Relaxed point defects in BiKTe2 (R-3m)

Each is one defect in a periodic cell, named by the atoms that it adds and removes. Nearby atoms may have rearranged, and its site needn't be the most stable one. Unless it was free, the lattice is the bulk crystal's, which may come from another functional.

One Te vacancy (Bi12K12Te23, charge +2), relaxed in r2SCAN+rVV10:
47
Lattice="-9.0595 2.6152 -8.1856 -2.2649 -9.1534 -8.1856 -11.3243 1.3076 8.1856" pbc="T T T"
K -11.315 -3.835 -12.338
Te -13.572 -2.624 -9.967
Te -6.805 -6.555 -9.94
Te -9.08 -2.616 -9.943
Bi -18.19 -5.248 -8.253
Bi -11.319 -1.292 -8.168
Bi -8.871 -5.121 -8.052
Bi -9.096 2.595 -8.143
Bi -13.787 -5.107 -8.028
Te -13.627 -0.024 -6.453
Te -9.059 -7.84 -6.444
Te -4.52 -7.838 -6.405
Te -20.353 -3.904 -6.416
Te -15.89 -3.889 -6.419
Te -11.321 -3.924 -6.442
Te -6.763 -3.902 -6.425
Te -9.044 0.006 -6.407
K -6.721 1.278 -4.151
K -15.854 -6.567 -4.103
K -11.325 -6.537 -4.13
K -6.818 -6.544 -4.104
K -13.559 -2.614 -4.087
K -9.079 -2.627 -4.101
K -4.49 -2.587 -4.067
K -15.835 1.334 -4.086
K -11.406 1.261 -4.147
K -18.139 -2.632 -4.002
Te -13.595 -5.257 -1.773
Te -9.089 -5.242 -1.787
Te -15.848 -1.304 -1.779
Te -11.291 -1.303 -1.762
Te -6.797 -1.282 -1.779
Te -18.143 2.625 -1.776
Te -13.572 2.648 -1.762
Te -2.246 -1.294 -1.738
Bi -11.377 -3.978 -0.066
Bi -15.789 -3.931 -0.052
Bi -6.764 -3.908 -0.105
Bi -18.096 0.062 -0.056
Bi -13.573 0.013 -0.043
Bi -4.516 0.002 0.02
Bi -9.052 -0.234 0.154
Te -13.597 -2.596 1.72
Te -15.845 1.297 1.721
Te -11.314 1.318 1.727
Te -9.046 -2.669 1.772
K -11.353 -1.292 4.08

One Te vacancy (Bi12K12Te23, charge +1, atomic moments summing to 0.5 μB), relaxed in r2SCAN+rVV10:
47
Lattice="-9.0595 2.6152 -8.1856 -2.2649 -9.1534 -8.1856 -11.3243 1.3076 8.1856" pbc="T T T"
K -11.323 -3.863 -12.305
Te -13.57 -2.636 -9.964
Te -6.806 -6.541 -9.944
Te -9.069 -2.629 -9.946
Bi -18.14 -5.239 -8.209
Bi -11.339 -1.312 -8.201
Bi -13.591 -5.281 -8.137
Bi -8.979 -5.191 -8.071
Bi -9.076 2.607 -8.144
Te -15.791 -3.916 -6.497
Te -6.823 -3.938 -6.454
Te -9.051 -7.84 -6.418
Te -4.527 -7.846 -6.408
Te -20.365 -3.907 -6.405
Te -11.314 -3.925 -6.417
Te -13.606 -0.012 -6.446
Te -9.057 0.003 -6.411
K -15.865 -6.532 -4.095
K -11.331 -6.544 -4.109
K -6.806 -6.54 -4.084
K -18.107 -2.608 -4.08
K -13.574 -2.615 -4.087
K -9.068 -2.621 -4.083
K -4.521 -2.606 -4.064
K -15.842 1.318 -4.085
K -11.371 1.284 -4.103
K -6.755 1.291 -4.116
Te -13.588 -5.245 -1.755
Te -9.087 -5.244 -1.77
Te -15.861 -1.313 -1.767
Te -11.316 -1.301 -1.756
Te -6.809 -1.271 -1.779
Te -18.134 2.624 -1.759
Te -13.587 2.628 -1.754
Te -2.25 -1.301 -1.749
Bi -6.781 -3.907 -0.059
Bi -15.811 -3.953 -0.038
Bi -11.333 -3.931 -0.022
Bi -18.128 0.049 -0.04
Bi -13.609 -0.007 -0.03
Bi -9.103 0.042 0.026
Bi -4.538 -0.01 -0.014
Te -13.603 -2.595 1.742
Te -9.019 -2.562 1.692
Te -15.85 1.287 1.747
Te -11.343 1.297 1.772
K -11.325 -1.323 4.087

One Te vacancy (Bi12K12Te23, charge -1, atomic moments summing to 0.7 μB), relaxed in r2SCAN+rVV10:
47
Lattice="-9.0595 2.6152 -8.1856 -2.2649 -9.1534 -8.1856 -11.3243 1.3076 8.1856" pbc="T T T"
K -11.284 -3.937 -12.258
Te -6.796 -6.512 -9.951
Te -13.535 -2.719 -9.961
Te -9.035 -2.636 -9.952
Bi -9.267 -5.35 -8.451
Bi -13.406 -5.492 -8.239
Bi -18.085 -5.232 -8.169
Bi -11.358 -1.363 -8.225
Bi -4.581 -5.213 -8.103
Bi -6.809 -1.36 -8.102
Bi -15.89 -1.317 -8.136
Te -9.1 -7.813 -6.473
Te -11.318 -3.969 -6.467
Te -15.786 -3.902 -6.516
Te -4.517 -7.856 -6.394
Te -20.381 -3.919 -6.413
Te -6.713 -3.873 -6.371
Te -13.578 0.007 -6.436
Te -9.065 0.018 -6.392
K -15.86 -6.477 -4.074
K -11.319 -6.534 -4.064
K -6.805 -6.519 -4.108
K -18.092 -2.605 -4.145
K -13.59 -2.623 -4.107
K -9.048 -2.633 -4.103
K -15.859 1.314 -4.104
K -11.306 1.321 -4.057
K -6.79 1.345 -4.07
K -4.514 -2.609 -4.03
Te -9.058 -5.231 -1.757
Te -11.346 -1.288 -1.773
Te -2.26 -1.303 -1.766
Te -6.859 -1.207 -1.777
Te -13.583 2.594 -1.772
Te -13.593 -5.217 -1.748
Te -15.875 -1.317 -1.74
Te -18.113 2.61 -1.747
Bi -9.202 0.317 -0.093
Bi -13.578 -7.836 -0.015
Bi -11.299 -3.887 0.02
Bi -13.63 -0.019 -0.008
Bi -4.602 0.004 -0.035
Te -9.01 -2.578 1.684
Te -13.549 -2.586 1.786
Te -15.814 1.326 1.79
Te -11.353 1.284 1.825
K -11.272 -1.342 4.117

One Bi vacancy (Bi11K12Te24, charge -3), relaxed in r2SCAN+rVV10:
47
Lattice="-9.0595 2.6152 -8.1856 -2.2649 -9.1534 -8.1856 -11.3243 1.3076 8.1856" pbc="T T T"
K -11.327 -3.957 -12.33
Te -11.302 -6.528 -9.957
Te -6.792 -6.542 -9.969
Te -13.605 -2.64 -9.96
Te -9.059 -2.61 -9.968
Bi -18.261 -5.246 -8.19
Bi -13.593 -5.211 -8.19
Bi -11.231 -1.181 -8.188
Bi -9.045 -5.221 -8.123
Te -9.077 -7.838 -6.42
Te -4.553 -7.832 -6.42
Te -20.318 -3.889 -6.39
Te -15.812 -3.917 -6.42
Te -11.323 -3.945 -6.417
Te -6.787 -3.921 -6.428
Te -13.56 0.013 -6.43
Te -9.055 -0.037 -6.414
K -11.363 -6.566 -4.057
K -6.813 -6.544 -4.125
K -18.072 -2.591 -4.105
K -13.568 -2.594 -4.072
K -9.073 -2.633 -4.122
K -4.57 -2.64 -4.088
K -15.825 1.315 -4.072
K -11.275 1.339 -4.136
K -6.825 1.316 -4.144
K -15.817 -6.547 -4.047
Te -13.584 -5.189 -1.782
Te -9.077 -5.242 -1.763
Te -15.852 -1.305 -1.766
Te -11.316 -1.283 -1.776
Te -6.829 -1.312 -1.772
Te -2.326 -1.342 -1.805
Te -18.08 2.602 -1.776
Te -13.561 2.612 -1.774
Bi -13.595 -0.007 -0.071
Bi -15.795 -4.016 -0.007
Bi -11.41 -4.049 -0.005
Bi -6.791 -3.921 -0.003
Bi -9.047 -0.019 -0.002
Bi -4.376 0.017 -0.001
Bi -18.169 0.099 -0.003
Te -13.582 -2.616 1.774
Te -9.037 -2.589 1.77
Te -15.848 1.312 1.776
Te -11.339 1.298 1.764
K -11.313 -1.269 4.14

One Bi vacancy (Bi11K12Te24, charge -2, atomic moments summing to 0.6 μB), relaxed in r2SCAN+rVV10:
47
Lattice="-9.0595 2.6152 -8.1856 -2.2649 -9.1534 -8.1856 -11.3243 1.3076 8.1856" pbc="T T T"
K -11.322 -3.953 -12.325
Te -11.308 -6.529 -9.959
Te -6.793 -6.534 -9.973
Te -13.608 -2.646 -9.963
Te -9.057 -2.61 -9.969
Bi -13.589 -5.214 -8.189
Bi -9.058 -5.227 -8.154
Bi -11.276 -1.197 -8.242
Bi -6.826 -1.247 -8.183
Bi -18.222 -5.219 -8.133
Te -4.548 -7.841 -6.463
Te -9.064 -7.836 -6.437
Te -20.32 -3.893 -6.378
Te -15.807 -3.912 -6.417
Te -11.316 -3.93 -6.429
Te -6.798 -3.933 -6.412
Te -13.566 0.016 -6.444
Te -9.063 -0.032 -6.448
K -11.348 -6.558 -4.067
K -6.815 -6.558 -4.105
K -15.821 -6.544 -4.056
K -18.077 -2.59 -4.106
K -13.557 -2.592 -4.092
K -9.082 -2.635 -4.1
K -4.563 -2.64 -4.087
K -15.823 1.329 -4.089
K -11.291 1.33 -4.126
K -6.819 1.316 -4.138
Te -15.843 -1.296 -1.779
Te -11.324 -1.297 -1.763
Te -6.833 -1.315 -1.777
Te -2.319 -1.338 -1.816
Te -13.574 2.61 -1.756
Te -13.578 -5.194 -1.748
Te -9.076 -5.245 -1.749
Te -18.091 2.611 -1.731
Bi -4.416 -0.011 -0.06
Bi -15.814 -3.981 -0.009
Bi -11.366 -4.032 0.049
Bi -6.79 -3.921 -0.004
Bi -13.582 0 -0.038
Bi -9.05 -0.015 -0.004
Te -13.584 -2.617 1.775
Te -9.032 -2.585 1.77
Te -15.846 1.305 1.782
Te -11.33 1.303 1.765
K -11.316 -1.275 4.131

One interstitial Te atom (Bi12K12Te25, charge -2), loosely relaxed in r2SCAN+rVV10:
49
Lattice="-9.0595 2.6152 -8.1856 -2.2649 -9.1534 -8.1856 -11.3243 1.3076 8.1856" pbc="T T T"
Bi -11.291 -6.527 -16.241
K -11.28 -3.943 -12.287
Te -11.336 -6.541 -10.063
Te -13.49 -2.551 -9.984
Te -6.889 -6.592 -9.925
Te -9.154 -2.665 -9.916
Bi -18.097 -5.172 -8.359
Bi -13.594 -5.246 -8.327
Bi -9.146 -5.28 -8.168
Bi -11.33 -1.294 -8.08
Te -6.867 -3.975 -6.566
Te -15.832 -3.853 -6.574
Te -9.131 -7.848 -6.38
Te -4.502 -7.819 -6.375
Te -11.359 -3.988 -6.382
Te -20.233 -3.84 -6.44
Te -13.651 -0.034 -6.368
Te -9.015 -0.003 -6.371
K -6.749 -6.617 -4.121
K -11.3 -6.527 -4.071
K -15.947 -6.103 -4.125
K -5.067 -2.884 -4.114
K -18.084 -2.591 -4.066
K -13.582 -2.618 -4.065
K -9.112 -2.54 -4.117
K -15.846 1.312 -4.066
K -11.352 1.283 -4.114
K -6.797 1.363 -4.11
Te -8.91 -5.147 -1.995
Te -13.591 -5.318 -1.822
Te -11.365 -1.269 -1.763
Te -6.718 -1.228 -1.784
Te -13.57 2.568 -1.772
Te -18.173 2.661 -1.81
Te -15.837 -1.3 -1.729
Te -2.218 -1.283 -1.425
Bi -11.273 -3.945 -0.178
Bi -6.762 -3.9 -0.153
Bi -15.828 -3.944 -0.106
Bi -18.116 0.018 -0.101
Bi -9.088 0.012 -0.127
Bi -4.517 -0.002 0.104
Bi -13.595 -0.011 0.688
Te -13.462 -2.984 1.591
Te -8.999 -2.633 1.611
Te -11.109 1.452 1.647
Te -16.087 1.596 1.596
Te -13.695 -0.087 3.632
K -10.958 -1.598 4.088

One interstitial K atom (Bi12K13Te24, charge +1), relaxed in r2SCAN+rVV10:
49
Lattice="-9.0595 2.6152 -8.1856 -2.2649 -9.1534 -8.1856 -11.3243 1.3076 8.1856" pbc="T T T"
K -11.32 -3.975 -12.285
Te -13.557 -2.664 -9.959
Te -11.354 -6.553 -9.947
Te -6.865 -6.53 -9.933
Te -9.085 -2.679 -9.934
Bi -9.113 -5.262 -8.175
Bi -4.554 -5.273 -8.195
Bi -22.617 -5.211 -8.179
Bi -18.103 -5.173 -8.201
Bi -13.571 -5.219 -8.182
Bi -11.324 -1.333 -8.161
Bi -6.843 -1.31 -8.192
Te -6.844 -3.953 -6.47
Te -15.833 -3.845 -6.465
Te -9.07 -7.869 -6.406
Te -4.532 -7.848 -6.441
Te -20.351 -3.904 -6.442
Te -11.348 -3.921 -6.407
Te -13.576 0.006 -6.439
Te -9.062 0.001 -6.441
K -6.796 -6.581 -4.116
K -11.299 -6.521 -4.065
K -18.128 -2.624 -4.108
K -13.571 -2.571 -4.093
K -9.098 -2.595 -4.116
K -15.809 1.303 -4.091
K -11.318 1.313 -4.118
K -6.836 1.335 -4.102
K -15.864 -6.116 -4.009
K -4.894 -2.826 -4.017
Te -9.019 -5.209 -1.802
Te -15.867 -1.314 -1.773
Te -11.33 -1.289 -1.767
Te -6.822 -1.252 -1.776
Te -13.577 2.601 -1.765
Te -13.554 -5.214 -1.746
Te -2.262 -1.304 -1.668
Te -18.089 2.64 -1.743
Bi -13.605 -0.009 -0.171
Bi -11.268 -3.937 -0.017
Bi -6.75 -3.896 -0.049
Bi -9.042 0.011 0.006
Bi -4.553 0.012 0.025
Te -13.576 -2.76 1.726
Te -8.983 -2.638 1.721
Te -15.966 1.39 1.726
Te -11.216 1.372 1.762
K -13.601 -0.014 3.332
K -10.964 -1.533 4.179

One interstitial Bi atom (Bi13K12Te24, charge +5), loosely relaxed in r2SCAN+rVV10:
49
Lattice="-9.0595 2.6152 -8.1856 -2.2649 -9.1534 -8.1856 -11.3243 1.3076 8.1856" pbc="T T T"
K -11.412 -3.962 -12.293
Te -6.845 -6.703 -10.04
Te -11.412 -6.583 -9.956
Te -9.226 -2.571 -10.034
Te -13.648 -2.639 -9.878
Bi -4.558 -5.807 -8.454
Bi -7.298 -1.044 -8.451
Bi -9.237 -5.32 -8.352
Bi -18.093 -5.068 -8.201
Bi -11.455 -1.293 -8.188
Bi -9.064 2.608 -8.151
Bi -13.568 -5.136 -8.095
Bi -15.838 -1.296 -8.071
Te -4.547 -7.935 -6.431
Te -9.015 -7.755 -6.436
Te -6.931 -4.035 -6.445
Te -20.355 -3.907 -6.424
Te -15.867 -3.932 -6.356
Te -11.24 -3.922 -6.44
Te -13.635 -0.022 -6.365
Te -9.147 0.023 -6.432
K -15.77 -6.586 -4.064
K -11.238 -6.486 -4.141
K -6.718 -6.543 -4.102
K -13.499 -2.672 -4.081
K -9.007 -2.553 -4.111
K -11.395 1.266 -4.071
K -6.882 1.259 -4.112
K -15.866 1.416 -4.089
K -18.175 -2.643 -4.045
K -4.515 -2.603 -3.77
Te -13.514 -5.322 -1.794
Te -9.021 -5.219 -1.782
Te -15.818 -1.281 -1.826
Te -11.188 -1.319 -1.75
Te -18.152 2.726 -1.787
Te -13.539 2.735 -1.75
Te -6.846 -1.341 -1.686
Te -2.248 -1.292 -1.701
Bi -13.111 0.278 -0.143
Bi -11.172 -3.987 -0.033
Bi -4.585 -0.114 0.003
Bi -8.969 -0.018 0.094
Bi -15.897 -1.343 0.984
Te -13.449 -2.587 1.796
Te -9.08 -2.622 1.818
Te -15.759 1.395 1.811
Te -11.216 1.368 1.802
K -11.326 -1.212 4.126

One interstitial Bi atom (Bi13K12Te24, charge +3), loosely relaxed in r2SCAN+rVV10:
49
Lattice="-9.0595 2.6152 -8.1856 -2.2649 -9.1534 -8.1856 -11.3243 1.3076 8.1856" pbc="T T T"
K -11.336 -3.984 -12.257
Te -11.376 -6.565 -9.905
Te -6.885 -6.492 -9.903
Te -13.582 -2.695 -9.945
Te -9.061 -2.721 -9.899
Bi -4.653 -5.309 -8.205
Bi -18.084 -5.099 -8.187
Bi -13.59 -5.14 -8.199
Bi -6.92 -1.386 -8.204
Bi -15.787 -1.258 -8.159
Bi -11.323 -1.332 -8.176
Bi -9.15 -5.288 -8.122
Te -4.519 -7.868 -6.479
Te -20.42 -3.936 -6.464
Te -13.543 0.028 -6.459
Te -9.071 0.012 -6.478
Te -9.043 -7.912 -6.424
Te -6.869 -3.972 -6.445
Te -11.375 -3.9 -6.419
Te -15.827 -3.812 -6.441
K -6.785 -6.585 -4.154
K -18.186 -2.652 -4.156
K -9.096 -2.587 -4.156
K -13.565 -2.563 -4.103
K -15.803 1.296 -4.103
K -11.299 1.326 -4.116
K -6.856 1.337 -4.077
K -11.278 -6.523 -3.997
K -4.913 -2.841 -3.97
K -15.849 -6.033 -3.918
Te -2.282 -1.34 -1.889
Te -15.927 -1.353 -1.844
Te -11.296 -1.325 -1.792
Te -6.859 -1.247 -1.768
Te -13.602 2.655 -1.792
Te -9.027 -5.209 -1.745
Te -13.533 -5.148 -1.693
Te -18.011 2.618 -1.689
Bi -13.655 -0.036 -0.478
Bi -13.544 -7.83 -0.075
Bi -11.203 -3.951 -0.008
Bi -8.98 -0.041 -0.013
Bi -4.537 0.01 0.002
Te -8.962 -2.642 1.748
Te -13.59 -2.657 1.816
Te -15.895 1.335 1.817
Te -11.205 1.383 1.868
Bi -13.535 0.039 3.008
K -10.896 -1.552 4.279

One interstitial Bi atom (Bi13K12Te24, charge +4, atomic moments summing to 0.6 μB), loosely relaxed in r2SCAN+rVV10:
49
Lattice="-9.0595 2.6152 -8.1856 -2.2649 -9.1534 -8.1856 -11.3243 1.3076 8.1856" pbc="T T T"
Bi -11.323 -6.541 -16.339
K -11.399 -3.986 -12.279
Te -6.846 -6.686 -10.025
Te -9.21 -2.578 -10.022
Te -11.392 -6.573 -9.949
Te -13.627 -2.64 -9.902
Bi -4.561 -5.771 -8.434
Bi -7.266 -1.06 -8.433
Bi -9.203 -5.307 -8.306
Bi -18.079 -5.089 -8.179
Bi -11.448 -1.289 -8.194
Bi -13.561 -5.137 -8.114
Bi -15.844 -1.3 -8.106
Te -4.551 -7.931 -6.43
Te -9.032 -7.789 -6.439
Te -6.94 -4.03 -6.4
Te -20.354 -3.908 -6.425
Te -15.856 -3.912 -6.372
Te -11.264 -3.918 -6.439
Te -13.631 -0.021 -6.376
Te -9.144 0.021 -6.43
K -15.782 -6.57 -4.074
K -11.24 -6.486 -4.136
K -6.738 -6.549 -4.097
K -13.516 -2.661 -4.078
K -18.184 -2.646 -4.063
K -9.024 -2.567 -4.103
K -11.386 1.271 -4.072
K -6.893 1.277 -4.102
K -15.862 1.4 -4.085
K -4.507 -2.603 -3.802
Te -15.86 -1.301 -1.894
Te -13.523 -5.313 -1.789
Te -9.023 -5.219 -1.782
Te -11.219 -1.309 -1.757
Te -18.15 2.717 -1.784
Te -13.537 2.705 -1.754
Te -6.835 -1.324 -1.716
Te -2.245 -1.29 -1.712
Bi -13.128 0.265 -0.133
Bi -11.184 -3.965 -0.006
Bi -4.581 -0.113 -0.004
Bi -8.969 -0.016 0.071
Bi -15.857 -1.32 0.967
Te -13.422 -2.683 1.85
Te -9.055 -2.622 1.804
Te -11.22 1.367 1.795
Te -15.827 1.47 1.85
K -11.317 -1.227 4.115

One interstitial Bi atom (Bi13K12Te24, charge +2, atomic moments summing to 0.6 μB), relaxed in r2SCAN+rVV10:
49
Lattice="-9.0595 2.6152 -8.1856 -2.2649 -9.1534 -8.1856 -11.3243 1.3076 8.1856" pbc="T T T"
K -11.359 -4.073 -12.119
Te -15.873 -6.338 -9.986
Te -6.841 -6.525 -9.9
Te -9.069 -2.663 -9.898
Te -13.611 -2.632 -9.899
Te -11.363 -6.566 -9.821
Bi -4.557 -5.348 -8.163
Bi -18.168 -5.109 -8.16
Bi -11.336 -1.287 -8.179
Bi -6.91 -1.273 -8.161
Bi -9.067 -5.237 -8.124
Bi -13.549 -5.118 -8.109
Bi -15.816 -1.286 -8.085
Te -9.016 -7.873 -6.39
Te -4.509 -7.894 -6.445
Te -20.459 -3.964 -6.444
Te -15.866 -3.894 -6.378
Te -11.325 -3.877 -6.391
Te -6.767 -3.907 -6.445
Te -13.544 0.025 -6.383
Te -9.09 0.044 -6.447
K -6.748 -6.478 -4.176
K -8.985 -2.602 -4.178
K -18.228 -2.68 -4.148
K -13.592 -2.624 -4.105
K -15.865 1.311 -4.102
K -11.295 1.328 -4.062
K -11.187 -6.461 -3.963
K -15.868 -6.344 -3.956
K -4.692 -2.714 -3.977
K -6.935 1.347 -3.937
Te -16.013 -1.397 -1.83
Te -11.159 -1.419 -1.8
Te -2.298 -1.329 -1.846
Te -13.557 -5.2 -1.749
Te -8.972 -5.175 -1.732
Te -6.814 -1.316 -1.711
Te -18.079 2.631 -1.746
Bi -13.595 -0.002 -0.909
Bi -11.248 -4.022 0.027
Bi -4.518 -0.022 0.006
Bi -8.94 -0.02 0.079
Te -9.042 -2.644 1.807
Te -13.532 -2.991 1.895
Te -16.145 1.544 1.89
Te -11.058 1.461 1.936
Bi -13.604 -0.012 2.13
K -11.164 -1.416 4.233
Bi -11.351 1.294 8.083

Te in place of one K atom (Bi12K11Te25, charge +1), loosely relaxed in r2SCAN+rVV10:
48
Lattice="-9.0595 2.6152 -8.1856 -2.2649 -9.1534 -8.1856 -11.3243 1.3076 8.1856" pbc="T T T"
Bi -11.263 -6.517 -16.291
K -11.318 -3.899 -12.25
Te -11.329 -6.504 -9.961
Te -13.597 -2.52 -9.987
Te -9.033 -2.469 -9.985
Te -6.812 -6.529 -9.901
Bi -13.571 -5.075 -8.268
Bi -4.505 -5.315 -8.173
Bi -18.091 -5.233 -8.158
Bi -9.052 -5.037 -8.244
Bi -11.328 -1.316 -8.121
Bi -6.832 -1.261 -8.08
Te -11.331 -3.851 -6.474
Te -4.547 -7.853 -6.392
Te -9.121 -7.663 -6.432
Te -6.791 -3.955 -6.415
Te -20.373 -3.91 -6.371
Te -15.828 -3.876 -6.416
Te -13.6 -0.013 -6.4
Te -9.065 -0.026 -6.355
Te -11.309 -7.375 -4.73
K -13.532 -2.689 -4.067
K -9.077 -2.721 -4.083
K -18.111 -2.59 -4.083
K -4.544 -2.588 -4.126
K -11.338 1.313 -4.059
K -6.79 1.326 -4.072
K -15.899 1.397 -4.089
K -6.809 -6.529 -4.033
K -15.861 -6.446 -4.047
Te -9.108 -5.282 -1.753
Te -6.811 -1.282 -1.762
Te -2.258 -1.249 -1.765
Te -13.552 -5.284 -1.733
Te -15.85 -1.301 -1.741
Te -11.319 -1.314 -1.742
Te -13.599 2.599 -1.715
Te -18.122 2.594 -1.624
Bi -9.056 -0.075 -0.162
Bi -13.733 -0.124 -0.053
Bi -4.367 -0.13 -0.06
Bi -11.321 -3.974 0.024
Bi -6.87 -3.962 -0.015
Te -13.581 -2.628 1.79
Te -9.054 -2.592 1.75
Te -15.809 1.311 1.805
Te -11.266 1.487 1.774
K -11.253 -1.191 4.051

Te in place of one K atom (Bi12K11Te25, charge +3), relaxed in r2SCAN+rVV10:
48
Lattice="-9.0595 2.6152 -8.1856 -2.2649 -9.1534 -8.1856 -11.3243 1.3076 8.1856" pbc="T T T"
K -11.292 -3.981 -12.282
Te -6.887 -6.574 -9.854
Te -13.534 -2.672 -9.872
Te -9.136 -2.687 -9.862
Te -11.356 -6.564 -9.843
Bi -18.089 -5.207 -8.305
Bi -6.78 -1.363 -8.164
Bi -15.822 -1.291 -8.173
Bi -11.33 -1.288 -8.18
Bi -9.176 -5.285 -8.142
Bi -13.608 -5.238 -8.087
Te -4.427 -7.822 -6.521
Te -20.348 -3.903 -6.536
Te -15.964 -3.912 -6.461
Te -6.685 -3.871 -6.532
Te -8.976 0.065 -6.519
Te -13.691 -0.073 -6.433
Te -9.215 -7.718 -6.081
Te -11.316 -4.091 -6.135
K -11.294 1.321 -4.162
Te -11.316 -6.554 -4.109
K -15.998 -6.532 -4.087
K -6.637 -6.542 -4.089
K -13.603 -2.589 -4.091
K -4.53 -2.614 -4.102
K -8.991 -2.486 -4.113
K -15.826 1.269 -4.1
K -6.82 1.361 -4.096
K -18.145 -2.637 -4.031
Te -13.464 -5.324 -2.051
Te -9.195 -5.298 -2.092
Te -18.13 2.837 -2.118
Te -15.747 -1.246 -1.759
Te -2.368 -1.371 -1.664
Te -11.273 -1.204 -1.73
Te -6.814 -1.234 -1.686
Te -13.48 2.596 -1.738
Bi -13.477 -7.773 -0.056
Bi -11.306 -3.911 -0.106
Bi -15.856 -3.916 -0.009
Bi -13.63 -0.026 -0.025
Bi -4.494 -0.039 -0.023
Bi -9.078 -0.019 0.105
Te -13.573 -2.691 1.685
Te -9.099 -2.721 1.731
Te -15.902 1.368 1.677
Te -11.166 1.394 2.107
K -11.392 -1.449 4.092

Te in place of one K atom (Bi12K11Te25, charge -1), loosely relaxed in r2SCAN+rVV10:
48
Lattice="-9.0595 2.6152 -8.1856 -2.2649 -9.1534 -8.1856 -11.3243 1.3076 8.1856" pbc="T T T"
K -11.29 -3.878 -12.273
Te -13.59 -2.495 -10.064
Te -11.244 -6.503 -10.049
Te -6.686 -6.51 -9.955
Te -8.987 -2.545 -9.954
Bi -13.506 -5.104 -8.329
Bi -8.968 -5.186 -8.2
Bi -11.323 -1.307 -8.182
Bi -9.091 2.603 -8.152
Bi -4.491 -5.261 -8.084
Bi -18.098 -5.22 -8.125
Bi -6.813 -1.274 -8.072
Te -9.047 -7.825 -6.518
Te -11.298 -3.919 -6.528
Te -20.352 -3.906 -6.359
Te -15.731 -3.907 -6.445
Te -13.591 -0.001 -6.406
Te -9.091 -0.027 -6.353
Te -4.564 -7.855 -6.35
Te -6.848 -3.955 -6.315
Te -12.283 -7.201 -4.33
K -6.912 -6.556 -4.058
K -15.666 -6.53 -4.082
K -13.497 -2.758 -4.079
K -9.134 -2.71 -4.061
K -18.053 -2.588 -4.14
K -4.474 -2.574 -4.146
K -6.73 1.313 -4.093
K -15.949 1.461 -4.084
K -11.346 1.294 -4.044
Te -6.711 -1.351 -1.867
Te -2.219 -1.269 -1.76
Te -13.623 2.594 -1.751
Te -9.12 -5.267 -1.729
Te -15.867 -1.315 -1.747
Te -11.355 -1.327 -1.75
Te -13.613 -5.186 -1.585
Te -18.078 2.581 -1.571
Bi -13.727 -0.08 -0.073
Bi -8.929 0.009 -0.135
Bi -6.814 -3.936 -0.046
Bi -4.537 0.011 0.016
Bi -11.305 -3.92 0.054
Te -11.224 1.399 1.452
Te -8.996 -2.543 1.736
Te -13.534 -2.568 1.829
Te -15.781 1.328 1.829
K -11.236 -1.204 4.119

Te in place of one K atom (Bi12K11Te25, charge +2, atomic moments summing to 0.6 μB), relaxed in r2SCAN+rVV10:
48
Lattice="-9.0595 2.6152 -8.1856 -2.2649 -9.1534 -8.1856 -11.3243 1.3076 8.1856" pbc="T T T"
K -11.31 -3.976 -12.287
Te -11.337 -6.57 -9.892
Te -6.8 -6.547 -9.926
Te -13.536 -2.687 -9.895
Te -9.086 -2.685 -9.903
Bi -18.123 -5.183 -8.281
Bi -9.099 -5.304 -8.185
Bi -15.803 -1.298 -8.18
Bi -11.304 -1.28 -8.209
Bi -13.551 -5.246 -8.099
Bi -6.811 -1.415 -8.109
Te -4.516 -7.85 -6.459
Te -20.377 -3.903 -6.498
Te -15.929 -3.926 -6.472
Te -13.67 -0.051 -6.462
Te -9.018 0.068 -6.489
Te -8.971 -7.865 -6.374
Te -6.79 -3.845 -6.45
Te -11.267 -4.12 -6.213
K -15.884 -6.583 -4.11
Te -11.313 -6.571 -4.07
K -6.764 -6.523 -4.057
K -18.121 -2.635 -4.077
K -13.566 -2.632 -4.112
K -4.526 -2.609 -4.095
K -9.06 -2.482 -4.104
K -15.854 1.315 -4.088
K -11.328 1.304 -4.124
K -6.803 1.355 -4.096
Te -18.18 2.934 -2.108
Te -9.274 -5.253 -2.028
Te -13.675 -5.187 -1.811
Te -6.801 -1.283 -1.755
Te -2.274 -1.411 -1.727
Te -15.764 -1.266 -1.729
Te -11.313 -1.222 -1.713
Te -13.519 2.603 -1.726
Bi -13.584 -7.761 -0.03
Bi -15.82 -3.957 0.01
Bi -11.364 -3.891 -0.041
Bi -13.651 -0.014 -0.023
Bi -4.55 0.008 -0.035
Bi -9.008 -0.03 0.055
Te -9.06 -2.697 1.723
Te -15.909 1.379 1.699
Te -13.591 -2.643 1.753
Te -11.04 1.373 2.087
K -11.342 -1.447 4.093

Te in place of one K atom (Bi12K11Te25, charge -2, atomic moments summing to 0.6 μB), relaxed in r2SCAN+rVV10:
48
Lattice="-9.0595 2.6152 -8.1856 -2.2649 -9.1534 -8.1856 -11.3243 1.3076 8.1856" pbc="T T T"
K -11.347 -3.87 -12.279
Te -6.713 -6.553 -9.995
Te -11.308 -6.529 -10.022
Te -13.664 -2.595 -10.004
Te -9.023 -2.52 -10.004
Bi -13.582 -5.224 -8.264
Bi -8.971 -5.171 -8.24
Bi -15.895 -1.331 -8.166
Bi -11.347 -1.339 -8.182
Bi -18.12 -5.24 -8.117
Bi -9.141 2.553 -8.137
Te -11.33 -3.934 -6.554
Te -9.106 -7.809 -6.523
Te -4.602 -7.836 -6.382
Te -6.821 -3.965 -6.384
Te -20.393 -3.934 -6.359
Te -15.775 -3.941 -6.399
Te -9.093 -0.097 -6.374
Te -13.545 0.024 -6.371
K -15.609 -6.538 -4.1
Te -11.337 -6.543 -4.093
K -7.027 -6.542 -4.093
K -13.505 -2.757 -4.094
K -9.173 -2.848 -4.096
K -18.102 -2.605 -4.125
K -4.528 -2.615 -4.097
K -11.335 1.294 -4.069
K -6.765 1.253 -4.1
K -15.936 1.442 -4.097
Te -11.336 -1.387 -1.797
Te -6.82 -1.371 -1.809
Te -15.892 -1.335 -1.821
Te -2.237 -1.266 -1.803
Te -13.662 2.628 -1.799
Te -13.54 -5.268 -1.665
Te -9.042 -5.233 -1.62
Te -18.11 2.624 -1.638
Bi -9.059 0.01 -0.074
Bi -15.798 -3.916 -0.019
Bi -18.09 0.03 -0.011
Bi -13.541 0.021 -0.03
Bi -4.581 -0.006 0.017
Bi -11.319 -3.935 0.066
Te -11.337 1.309 1.609
Te -13.555 -2.55 1.805
Te -9.043 -2.539 1.787
Te -15.77 1.289 1.81
K -11.207 -1.072 4.089
